Relaxed structures: amorphous SiO2/HfO2 with an oxide layer of 75% Bi and 25% Ge

Each slab has the added oxide between SiO2 below and HfO2 above. Learned potentials melted, quenched and relaxed it. DFT then relaxed only its middle, for up to 12 steps.

A slab (Bi6Ge2Hf24O109Si24), relaxed in r2SCAN:
165
Lattice="10.5 0 0 0 10.5 0 0 0 30" pbc="T T F"
O 3.696 0.195 5.478
O 1.957 2.213 5.516
O 0.95 10.071 5.565
O 6.264 9.827 5.679
Si 2.177 0.62 5.939
O 6.562 4.452 5.946
O 9.173 5.46 5.942
O 7.103 7.134 5.852
O 8.821 9.131 5.861
O 1.336 4.87 6.032
O 0.394 7.495 6.193
Si 5.102 0.3 6.335
O 3.919 3.954 6.291
Si 7.304 8.705 6.306
Si 10.387 9.056 6.349
Si 2.313 3.588 6.382
Si 7.601 5.665 6.389
O 5.554 1.892 6.455
Si 0.138 5.901 6.543
Si 5.445 3.518 6.749
O 2.238 0.575 7.547
O 4.855 10.169 7.819
O 2.057 3.175 7.93
O 6.982 8.707 7.92
O 10.259 9.547 7.892
O 7.612 5.646 8.011
O 0.058 5.784 8.158
O 5.776 3.847 8.339
Si 1.889 1.726 8.614
O 4.657 7.613 8.724
Si 5.565 8.991 8.685
O 0.335 1.472 9.011
Si 6.919 4.729 9.143
Si 10.296 10.442 9.22
Si 0.198 5.672 9.773
O 2.832 1.412 9.868
O 8.89 0.111 9.97
O 7.638 3.562 9.968
O 3.643 5.527 10.066
Si 3.999 7.11 10.126
O 5.809 9.622 10.149
O 1.314 4.549 10.157
O 0.822 9.742 10.229
O 6.415 5.731 10.303
O 2.79 8.122 10.319
O 0.455 7.118 10.454
O 9.415 5.16 10.578
Si 1.325 8.394 10.898
Si 2.668 4.641 11.017
O 9.504 2.451 11.204
Si 8.702 3.837 11.166
Si 8.744 1.011 11.334
Si 5.962 0.082 11.447
O 7.121 1.204 11.395
Si 3.167 1.562 11.428
O 4.862 7.303 11.502
O 3.188 3.201 11.585
O 4.629 0.958 11.72
Si 6.081 6.225 11.794
O 2.4 5.479 12.387
O 7.258 7.116 12.418
O 2.165 0.817 12.459
O 1.424 8.688 12.489
O 9.346 0.356 12.627
O 8.137 4.17 12.663
O 6.29 9.626 12.698
O 5.393 5.189 12.823
Si 7.047 8.383 13.432
Si 1.899 10 13.415
O 0.543 3.717 13.672
Ge 2.036 4.558 13.85
O 8.521 8.771 13.897
O 3.285 9.512 14.124
Bi 5.433 3.601 14.164
Bi 4.035 7.549 14.177
O 3.405 3.716 14.523
O 0.768 10.185 14.542
Bi 9.165 4.04 14.555
O 6.027 7.964 14.624
Bi 9.151 0.136 14.751
O 1.851 5.892 14.964
Bi 10.489 7.618 14.991
O 9.218 5.942 15.177
O 6.135 4.827 15.781
O 9.386 8.922 16.221
O 7.12 0.298 16.376
O 4.073 6.811 16.352
Hf 2.215 5.782 16.931
O 4.725 1.65 17.022
O 1.059 7.426 16.988
Ge 5.238 5.603 17.059
Si 5.934 0.625 17.345
O 1.229 4.14 17.331
O 3.898 4.526 17.566
Bi 8.228 8.556 17.942
O 5.522 9.77 18.255
O 5.739 6.676 18.425
O 9.942 9.624 18.611
O 6.446 1.529 18.717
Hf 4.476 2.829 18.718
O 6.272 4.116 18.654
O 2.647 9.431 18.718
O 9.564 1.771 18.772
O 9.434 4.289 18.819
O 2.702 6.8 18.797
O 9.627 7.068 18.772
O 2.557 2.029 18.852
Hf 0.697 3.047 18.899
Hf 0.889 8.234 18.992
Hf 4.275 8.307 19.054
Hf 7.924 3.037 19.268
O 7.838 9.746 20.108
Hf 9.659 0.325 20.245
Hf 2.584 0.431 20.239
O 4.273 4.411 20.252
O 1.05 4.472 20.251
Hf 6.147 5.579 20.27
Hf 9.499 5.745 20.255
Hf 6.15 0.239 20.354
Hf 2.689 5.583 20.413
O 0.933 9.725 20.538
O 4.483 1.704 20.563
O 4.406 9.627 20.571
O 0.838 1.733 20.718
O 7.8 4.402 20.713
O 7.755 6.876 20.689
O 0.863 6.995 20.713
O 4.442 6.993 20.723
O 7.865 1.703 20.81
O 2.614 0.585 22.395
O 6.119 0.585 22.395
O 9.617 0.585 22.396
O 2.622 5.836 22.395
O 6.123 5.835 22.392
O 9.619 5.834 22.394
O 2.623 3.112 22.595
O 6.124 3.114 22.592
O 9.622 3.113 22.593
O 2.622 8.364 22.59
O 6.12 8.363 22.587
O 9.622 8.363 22.59
Hf 0.871 2.001 22.881
Hf 4.374 2.003 22.88
Hf 7.872 2 22.881
Hf 0.872 7.252 22.877
Hf 4.371 7.251 22.875
Hf 7.871 7.251 22.874
Hf 2.623 4.587 23.982
Hf 6.124 4.59 23.98
Hf 9.622 4.587 23.982
Hf 2.62 9.838 23.98
Hf 6.12 9.835 23.979
Hf 9.62 9.837 23.98
O 0.872 5.882 24.35
O 4.374 5.883 24.349
O 0.869 0.632 24.354
O 4.368 0.634 24.352
O 7.87 0.634 24.356
O 0.871 3.441 24.409
O 4.375 3.443 24.406
O 7.872 3.444 24.406
O 7.871 5.886 24.353
O 0.87 8.692 24.402
O 4.371 8.691 24.403
O 7.869 8.692 24.399

A slab (Bi6Ge2Hf24O109Si24), relaxed in r2SCAN:
165
Lattice="10.5 0 0 0 10.5 0 0 0 30" pbc="T T F"
O 8.274 3.358 5.39
O 6.327 1.685 5.472
O 5.627 4.313 5.706
O 10.084 5.055 5.8
O 4.597 10.316 5.832
O 1.891 0.118 5.931
Si 6.782 3.162 5.962
O 0.167 2.249 6.105
Si 9.652 3.538 6.246
O 9.786 10.264 6.231
O 1.067 7.062 6.252
O 9.02 7.674 6.272
O 7.184 9.766 6.334
Si 5.993 0.391 6.399
O 3.303 5.57 6.547
O 3.271 8.268 6.471
Si 0.534 0.724 6.634
Si 10.114 6.482 6.61
Si 3.222 9.884 6.552
Si 8.67 9.215 6.762
Si 4.653 4.762 6.971
Si 2.508 6.942 6.964
O 6.888 3.154 7.59
O 4.352 3.371 7.808
O 9.363 3.619 7.83
O 5.704 0.952 7.923
O 5.41 5.811 7.937
O 3.261 10.345 8.104
O 9.987 6.098 8.202
O 0.81 0.624 8.264
Si 5.638 2.513 8.396
O 8.748 9.251 8.384
O 2.224 7.022 8.556
Si 9.175 4.836 8.868
O 6.569 7.898 8.882
O 7.698 5.417 9.132
Si 6.348 6.304 9.137
Si 2.168 0.381 9.153
Si 7.764 8.786 9.602
O 2.748 1.855 9.654
O 5.868 2.717 9.928
O 3.043 4.772 9.859
Si 2.379 6.296 10.02
O 9.634 4.315 10.316
O 1.837 9.847 10.342
Si 2.792 3.252 10.512
O 6.947 9.894 10.506
O 5.66 6.02 10.58
O 8.759 7.995 10.628
O 1.016 5.952 10.824
O 3.07 7.487 10.915
O 4.291 9.857 11.002
O 1.356 3.313 11.214
Si 0.345 4.563 11.349
Si 2.895 9.053 11.333
Si 5.541 2.775 11.49
O 3.953 3.053 11.643
Si 5.759 10.233 11.566
O 5.892 1.296 12.04
Si 6.24 5.588 12.04
O 6.403 3.961 12.137
O 7.655 6.321 12.228
Si 8.709 7.533 12.197
O 2.311 9.312 12.828
O 10.427 4.533 12.888
O 10.035 7.032 12.971
O 8.334 8.883 13.014
O 5.722 9.442 12.987
O 5.231 6.075 13.174
Bi 0.545 0.106 13.252
O 1.871 1.439 14.003
Si 10.128 5.7 13.985
Ge 6.987 9.096 14.124
Bi 3.787 0.892 14.534
O 8.77 5.393 14.717
Si 5.335 6.632 14.71
O 4.126 7.641 14.894
O 6.687 7.555 14.868
O 0.847 5.939 15.03
O 0.154 9.852 15.151
O 7.498 10.192 15.342
Bi 2.318 8.273 15.605
O 5.524 5.408 15.72
O 3.962 2.227 16.097
O 3.192 10.211 16.239
Bi 9.097 8.978 16.26
O 2.955 4.67 16.766
Bi 8.159 5.17 16.787
Hf 4.768 3.965 16.942
O 6.892 3.503 17.036
O 10.098 4.094 17.022
Hf 1.194 5.435 17.004
O 2.72 7.313 17.471
O 0.06 7.111 17.572
Hf 3.367 1.133 17.867
O 1.49 1.807 17.964
O 9.344 9.737 18.206
O 4.914 2.291 18.377
Hf 0.03 2.872 18.742
O 8.589 2.126 18.836
O 5.278 4.705 18.813
O 4.445 9.98 18.766
O 1.262 4.509 18.901
O 8.27 4.662 19.105
Hf 3.413 8.198 19.119
O 1.615 9.294 19.074
Hf 6.753 3.091 19.166
O 5.308 7.373 19.242
Hf 10.333 8.217 19.216
O 8.334 7.528 19.498
O 3.134 1.251 20.146
Ge 6.731 7.842 20.102
Bi 8.607 0.452 20.217
O 0.134 1.448 20.321
O 3.069 6.583 20.3
O 6.492 1.401 20.359
O 0.025 6.612 20.481
Hf 4.853 0.303 20.613
Hf 4.936 5.406 20.619
Hf 1.541 0.087 20.683
Hf 1.586 5.231 20.704
Hf 8.714 5.616 20.709
O 6.547 3.996 21.048
O 6.503 9.316 20.985
O 10.225 4.131 21.084
O 3.31 4.174 21.142
O 3.322 9.289 21.102
O 10.369 9.305 21.053
O 6.748 6.485 21.195
O 1.488 5.235 22.758
O 4.99 5.24 22.759
O 8.481 5.24 22.76
O 1.488 10.484 22.753
O 4.989 10.488 22.754
O 8.48 10.489 22.754
O 1.492 2.709 22.948
O 4.993 2.711 22.954
O 8.491 2.713 22.952
O 1.491 7.958 22.95
O 4.991 7.961 22.954
O 8.49 7.961 22.952
Hf 3.242 3.825 23.24
Hf 6.741 3.829 23.243
Hf 10.242 3.824 23.24
Hf 3.243 9.074 23.237
Hf 6.74 9.078 23.24
Hf 10.241 9.073 23.236
Hf 1.491 1.237 24.336
Hf 4.992 1.238 24.34
Hf 8.49 1.239 24.338
Hf 1.491 6.488 24.34
Hf 4.992 6.489 24.344
Hf 8.489 6.49 24.343
O 3.241 5.194 24.713
O 6.739 5.196 24.721
O 10.24 5.194 24.711
O 3.24 10.443 24.708
O 6.739 10.445 24.716
O 10.239 10.443 24.706
O 3.241 2.384 24.766
O 6.742 2.386 24.766
O 10.243 2.385 24.765
O 3.24 7.636 24.767
O 6.742 7.637 24.768
O 10.242 7.636 24.766

A slab (Bi6Ge2Hf24O109Si24), relaxed in r2SCAN:
165
Lattice="10.5 0 0 0 10.5 0 0 0 30" pbc="T T F"
O 10.432 10.447 5.252
O 2.629 0.649 5.353
O 0.204 5.222 5.351
O 7.85 9.579 5.376
O 0.784 2.546 5.531
O 2.8 4.302 5.47
O 8.093 5.905 5.541
O 5.471 4.987 5.582
O 6.049 7.687 5.735
O 9.876 7.841 5.704
O 5.212 10.276 5.749
Si 1.084 0.961 5.834
Si 1.238 4.073 5.932
Si 9.383 9.387 5.946
Si 6.55 6.152 6.048
O 4.524 2.376 6.066
Si 9.622 6.257 6.051
Si 6.425 9.243 6.133
Si 4.026 0.804 6.222
Si 4.257 4.004 6.165
O 1.032 0.646 7.422
O 1.184 4.244 7.543
O 6.723 6.075 7.643
O 9.28 9.691 7.551
O 4.113 4.438 7.723
O 9.85 6.064 7.67
O 6.734 9.429 7.736
O 3.598 0.367 7.755
Si 2.177 0.593 8.544
Si 8.024 10.09 8.499
O 7.815 1.216 8.589
Si 0.467 5.274 8.563
O 4.12 7.356 8.736
O 5.628 2.714 8.869
O 1.548 6.537 8.882
Si 5.616 6.618 8.898
O 2.139 9.37 9.012
Si 4.61 3.925 9.168
Si 2.563 7.8 9.309
Si 7.06 2.322 9.607
O 1.921 1.612 9.708
O 10.326 4.385 9.671
O 7.888 3.71 9.755
O 5.341 5.244 9.757
O 8.338 9.178 9.797
O 6.412 7.535 9.971
O 3.533 3.502 10.307
O 8.608 6.266 10.404
Si 8.967 4.661 10.497
Si 7.913 7.778 10.53
Si 2.543 2.373 11
O 2.537 7.713 10.957
O 6.829 1.83 11.16
O 1.142 5.613 11.559
O 3.306 1.302 11.885
O 1.405 3.073 11.867
O 9.475 4.1 11.94
Si 1.617 7.058 12.134
O 8.182 8.245 12.058
O 6.54 4.126 12.443
Si 0.542 4.34 12.409
Bi 4.323 5.623 12.358
O 0.26 7.829 12.567
Si 6.61 2.474 12.676
O 6.017 6.671 13.016
Si 9.242 7.647 13.142
O 8.77 6.081 13.295
Si 3.862 1.007 13.417
O 5.27 1.9 13.356
O 2.661 6.79 13.363
Ge 7.149 5.437 13.535
O 4.208 9.929 13.507
O 7.771 2.285 13.759
O 0.85 4.692 13.933
O 4.215 4.61 14.172
Bi 6.024 9.124 14.33
O 2.826 1.475 14.548
O 9.119 8.217 14.612
O 10.079 2.472 14.992
Hf 2.529 5.162 15.046
Si 8.605 1.858 15.117
O 8.491 0.266 15.194
O 7.223 4.945 15.173
O 0.618 0.001 15.497
O 5.356 7.73 15.697
O 5.571 10.486 15.839
Hf 1.28 1.99 15.957
Bi 9.477 5.914 16.122
Bi 2.438 9.512 16.086
O 2.285 3.692 16.248
Bi 5.959 3.553 16.304
Hf 9.543 9.393 16.252
O 3.011 6.393 16.443
O 7.927 2.51 16.508
O 0.785 8.179 16.564
O 8.612 7.47 17.189
Hf 4.599 7.045 17.397
O 2.206 0.78 17.453
Ge 6.083 10.242 17.475
O 8.333 4.854 17.592
O 5.546 5.164 17.64
O 7.862 9.976 17.634
O 0.211 2.482 17.726
O 5.802 1.362 18.034
O 0.235 6.199 18.03
O 2.938 8.375 18.176
O 10.412 9.903 18.166
O 5.449 8.833 18.318
Hf 8.818 3.019 18.559
Hf 0.953 8.083 18.708
Hf 8.817 6.253 19.062
Hf 1.056 1.068 19.157
Bi 1.432 4.692 19.259
Hf 8.726 9.93 19.421
O 7.022 3.249 19.536
O 4.521 6.663 19.479
O 9.45 1.295 19.602
O 9.75 4.448 19.632
O 9.492 8.061 19.722
Hf 5.593 4.948 19.802
O 4.402 3.362 19.895
O 4.261 0.126 19.965
Hf 5.457 1.703 19.982
Hf 3.926 8.742 20.02
O 1.66 6.733 20.145
O 1.709 9.771 20.117
O 1.644 2.653 20.215
O 7.263 6.238 20.291
O 7.064 10.493 20.317
O 5.387 8.489 21.617
O 0.479 4.822 21.937
O 5.528 5.068 21.851
O 0.373 1.104 21.989
O 5.656 1.348 22.049
O 2.844 8.313 21.992
O 2.861 1.195 22.138
O 2.922 4.851 22.052
O 0.409 8.267 22.057
Hf 2.021 3.059 22.279
O 8.117 4.552 22.341
Hf 1.815 6.514 22.298
Hf 6.848 10.008 22.285
Hf 1.733 10.01 22.362
Hf 7.058 6.378 22.469
O 8.092 8.404 22.512
O 8.167 0.92 22.937
Hf 6.969 2.857 23.427
Hf 4.332 8.286 23.407
Hf 9.695 4.737 23.526
Hf 4.451 4.987 23.561
Hf 9.754 8.079 23.563
Hf 4.383 1.1 23.659
Hf 9.928 1.4 23.658
O 3.608 3.064 23.73
O 0.692 3.063 23.805
O 5.68 6.816 23.843
O 0.501 6.49 23.867
O 3.188 6.604 23.896
O 5.627 9.823 23.855
O 8.561 6.43 23.986
O 3.077 9.947 23.968
O 0.1 9.974 24.011
O 6.14 4.343 24.347
O 8.779 3.01 24.367
O 5.909 1.79 24.667

A slab (Bi6Ge2Hf24O109Si24), relaxed in r2SCAN:
165
Lattice="10.5 0 0 0 10.5 0 0 0 30" pbc="T T F"
O 8.019 7.15 5.407
O 6.321 9.27 5.513
O 5.318 6.712 5.659
O 4.869 4.063 5.8
O 8.17 0.663 5.863
O 5.598 1.404 6.034
Si 6.573 7.713 5.985
O 0.346 6.641 6.054
O 3.066 2.214 6.213
Si 6.651 0.181 6.299
O 2.818 5.676 6.306
Si 4.449 5.534 6.4
Si 9.285 6.987 6.446
O 0.367 1.914 6.451
Si 4.62 2.615 6.532
O 8.524 3.012 6.632
Si 9.27 1.555 6.728
O 1.88 10.378 6.778
Si 1.857 1.486 7.01
Si 1.638 6.504 7.056
O 9.398 8.479 7.098
O 8.886 5.684 7.328
O 2.342 7.92 7.376
O 6.735 7.722 7.605
Si 8.494 4.187 7.744
O 6.513 10.289 7.897
O 4.791 5.529 7.995
Si 1.972 9.331 8.011
O 9.37 0.597 8.051
O 4.869 2.918 8.134
O 7.057 4.287 8.445
Si 9.541 9.507 8.354
O 1.124 5.967 8.523
O 2.27 1.735 8.597
Si 6.81 8.898 8.715
O 9.59 3.572 8.772
Si 5.484 4.293 8.789
O 0.569 9.319 8.847
O 3.149 9.835 9.003
O 8.327 9.067 9.332
Si 2.761 0.749 9.768
O 5.8 8.684 9.912
O 2.583 4.196 10.133
Si 1.573 5.515 10.094
O 3.948 1.694 10.312
Si 9.702 3.832 10.416
O 5.146 4.131 10.357
Si 3.799 3.277 10.727
O 0.15 5.081 10.662
O 1.587 0.543 10.866
O 10.43 2.545 11.092
O 8.29 4.262 11.129
O 6.92 6.654 11.121
O 2.06 6.599 11.201
Si 5.823 7.834 11.296
Bi 8.286 0.351 11.589
O 4.373 7.284 11.585
Si 0.702 1.378 11.969
Si 7.769 5.559 12.037
O 8.757 8.915 12.031
O 3.759 3.008 12.317
Si 3.109 6.808 12.473
O 6.072 8.931 12.459
O 9.082 6.306 12.615
O 4.168 0.313 12.733
O 9.989 0.674 12.742
O 6.805 0.872 12.982
O 1.785 1.694 13.128
Si 3.4 1.668 13.235
O 6.838 5.205 13.279
O 3.516 5.489 13.271
Si 5.64 10.287 13.274
Ge 8.921 7.875 13.393
O 2.713 7.954 13.607
Bi 5.067 4.21 14.027
O 10.399 8.028 14.353
O 4 2.009 14.666
O 7.858 8.033 14.739
O 5.59 9.84 14.82
Bi 5.794 7.605 15.138
Si 2.429 8.253 15.213
O 1.705 9.696 15.554
Ge 10.39 7.106 15.849
O 4.771 5.019 15.948
O 1.645 6.992 15.95
O 9.611 5.59 15.967
O 3.774 8.276 16.133
Bi 4.338 0.602 16.479
Bi 10.431 10.356 16.538
O 10.338 2.564 16.673
O 5.709 2.247 16.996
O 2.997 2.246 17.058
O 6.382 7.693 17.089
Hf 9.226 4.093 17.224
O 10.045 8.164 17.262
Hf 4.326 3.793 17.46
Hf 1.354 2.627 18.08
O 1.035 0.53 18.243
O 7.758 3.427 18.333
O 2.499 4.416 18.264
Bi 3.249 7.255 18.353
O 5.248 0.198 18.572
O 8.251 0.642 18.641
O 5.278 5.368 18.625
O 8.452 5.865 18.619
O 10.332 4.101 18.835
Hf 6.577 1.79 18.936
Hf 6.641 7.001 18.851
O 1.3 6.594 19.057
Hf 9.947 7.267 19.227
O 4.714 2.879 19.327
O 2.834 9.091 19.397
O 8.066 8.246 19.641
O 5.142 7.946 19.777
O 1.587 2.741 20.052
O 10.47 8.969 20.053
Hf 8.372 4.455 20.225
Hf 1.512 4.747 20.186
Hf 1.427 10.44 20.207
Hf 4.731 9.837 20.251
Hf 8.584 10.102 20.268
Hf 5.144 4.426 20.423
O 6.89 3.151 20.616
O 6.646 0.384 20.738
O 6.831 5.741 20.731
O 3.323 5.493 20.756
O 10.099 5.752 20.788
O 3.239 0.586 20.861
O 10.16 0.794 20.851
O 1.47 9.857 22.45
O 8.474 9.86 22.45
O 1.475 4.606 22.455
O 4.97 4.608 22.457
O 8.48 4.61 22.457
O 4.98 9.858 22.451
O 1.479 1.885 22.638
O 4.973 1.886 22.643
O 8.476 1.885 22.643
O 1.476 7.132 22.648
O 4.975 7.134 22.645
O 8.473 7.135 22.646
Hf 3.225 0.768 22.929
Hf 6.724 0.769 22.931
Hf 10.226 0.766 22.93
Hf 3.225 6.015 22.94
Hf 6.724 6.018 22.937
Hf 10.224 6.016 22.94
Hf 1.477 3.35 24.036
Hf 4.974 3.351 24.038
Hf 8.478 3.351 24.036
Hf 1.475 8.601 24.035
Hf 4.976 8.603 24.034
Hf 8.475 8.605 24.035
O 3.22 4.641 24.414
O 6.725 4.644 24.408
O 10.229 4.644 24.414
O 3.222 9.892 24.397
O 6.727 9.898 24.406
O 10.224 9.896 24.405
O 3.225 2.198 24.463
O 6.724 2.204 24.459
O 10.228 2.201 24.457
O 3.227 7.452 24.466
O 6.723 7.455 24.463
O 10.223 7.454 24.463

A slab (Bi6Ge2Hf24O109Si24), relaxed in r2SCAN:
165
Lattice="10.5 0 0 0 10.5 0 0 0 30" pbc="T T F"
O 5.676 0.878 5.342
O 5.989 3.707 5.474
O 4.788 8.552 5.558
O 7.83 5.786 5.75
O 5.156 6.067 6.105
Si 5.959 2.256 6.224
O -0.001 6.681 6.197
O 2.629 6.923 6.237
Si 5.198 10.013 6.161
Si 6.423 5.077 6.25
Si 4.192 7.309 6.464
O 2.158 2.069 6.619
O 1.403 4.589 6.614
Si 8.938 6.659 6.605
O 8.448 8.192 6.598
O 8.978 0.225 6.833
O 7.445 2.252 6.848
O 3.774 10.405 6.83
Si 1.363 6.176 6.937
O 10.113 2.678 7.14
O 6.44 9.789 7.183
O 4.737 2.256 7.325
Si 1.163 3.161 7.3
Si 3.377 1.341 7.414
Si 8.837 1.728 7.445
Si 8.029 9.513 7.39
O 6.666 4.734 7.845
O 8.926 6.031 8.115
O 4.245 7.67 8.062
O 1.363 6.406 8.565
O 6.693 7.176 8.685
Si 7.486 5.762 8.799
O 2.813 1.052 8.912
O 1.645 3.34 8.856
O 8.263 9.516 9.001
O 8.643 1.626 9.053
Si 5.213 7.354 9.302
Si 2.01 2.117 9.873
Si 8.162 0.352 9.963
O 5.092 5.872 10.035
Si 1.389 6.598 10.114
O 7.898 5.203 10.265
O 4.82 8.478 10.377
O 0.645 1.618 10.525
O 6.727 0.458 10.747
O 0.337 5.54 10.715
O 1.044 8.084 10.697
O 2.778 6.187 10.817
O 2.888 2.573 11.14
O 9.214 0.31 11.204
O 8.95 2.979 11.365
Si 4.224 5.758 11.4
Si 9.968 1.726 11.642
Si 8.239 4.421 11.666
Si 4.502 8.407 11.981
Si 6.267 0.327 12.332
O 4.066 4.444 12.294
Si 0.432 5.428 12.321
Si 1.419 8.285 12.289
O 4.756 6.877 12.443
O 2.971 8.752 12.371
Si 2.84 3.404 12.521
O 6.885 4.429 12.484
O 5.596 9.364 12.606
O 5.091 1.347 12.743
O 9.378 5.15 12.692
O 1.433 4.221 12.751
O 1.025 6.809 12.963
Bi 8.643 8.876 12.979
O 0.526 9.352 13.076
O 10.478 1.763 13.156
O 7.571 0.266 13.308
O 3.076 2.626 13.911
Ge 4.212 1.287 14.337
O 7.26 7.869 14.298
Bi 6.131 4.125 14.465
O 7.916 2.951 14.596
Bi 10.044 3.079 14.854
O 3.292 0.011 14.991
O 9.318 9.038 15.072
O 5.561 1.906 15.274
Bi 0.822 10.174 15.259
Si 7.787 8.641 15.617
O 9.598 1.286 15.807
Hf 7.491 1.328 15.857
O 6.98 9.944 16.041
O 7.168 5.09 16.057
O 4.727 6.631 16.543
Bi 2.693 4.879 16.725
O 1.41 8.668 16.669
Ge 6.394 6.353 16.928
O 7.711 7.662 16.904
O 1.044 3.504 17.015
O 4.077 3.44 17.167
Bi 3.508 8.629 17.341
O 7.477 2.156 17.564
O 2.466 7.214 18.577
O 6.616 6.431 18.656
O 2.388 9.846 18.788
O 9.488 4.427 18.897
O 2.58 4.67 18.881
O 9.709 7.085 18.855
O 6.281 9.318 18.857
O 9.504 9.581 18.858
Hf 0.777 3.369 19.029
Hf 4.187 3.159 19.149
Hf 7.894 8.135 19.117
Hf 0.785 8.386 19.091
Hf 7.973 3.052 19.248
O 6.085 3.909 19.202
O 9.94 1.939 19.446
O 4.652 1.29 19.674
O 2.298 2.177 19.721
Hf 6.061 0.007 20.374
Hf 2.784 0.345 20.413
Hf 9.419 0.3 20.439
O 7.607 1.417 20.364
Hf 6.099 5.591 20.462
Hf 9.622 5.776 20.454
Hf 2.725 6.001 20.461
O 4.497 6.793 20.491
O 7.837 6.851 20.704
O 0.943 7.07 20.663
O 0.804 4.429 20.845
O 0.832 9.859 20.807
O 4.229 4.294 20.904
O 7.885 9.454 20.919
O 7.93 4.323 20.959
O 4.311 9.642 20.998
O 2.596 0.271 22.574
O 6.095 0.275 22.575
O 9.588 0.276 22.575
O 2.597 5.521 22.573
O 6.094 5.524 22.573
O 9.588 5.525 22.574
O 2.6 2.996 22.765
O 6.1 2.998 22.771
O 9.6 3 22.771
O 2.601 8.246 22.766
O 6.101 8.249 22.771
O 9.599 8.25 22.771
Hf 0.85 4.112 23.057
Hf 4.35 4.113 23.058
Hf 7.849 4.115 23.06
Hf 0.851 9.362 23.058
Hf 4.351 9.363 23.059
Hf 7.849 9.366 23.062
Hf 2.6 1.526 24.157
Hf 6.1 1.528 24.16
Hf 9.599 1.529 24.16
Hf 2.601 6.775 24.156
Hf 6.1 6.776 24.159
Hf 9.599 6.779 24.159
O 0.847 0.233 24.527
O 4.351 0.233 24.53
O 7.845 0.236 24.535
O 0.847 5.483 24.526
O 4.35 5.482 24.529
O 7.845 5.485 24.532
O 0.853 2.674 24.584
O 4.348 2.675 24.585
O 7.851 2.678 24.586
O 0.852 7.924 24.583
O 4.349 7.924 24.585
O 7.851 7.927 24.587
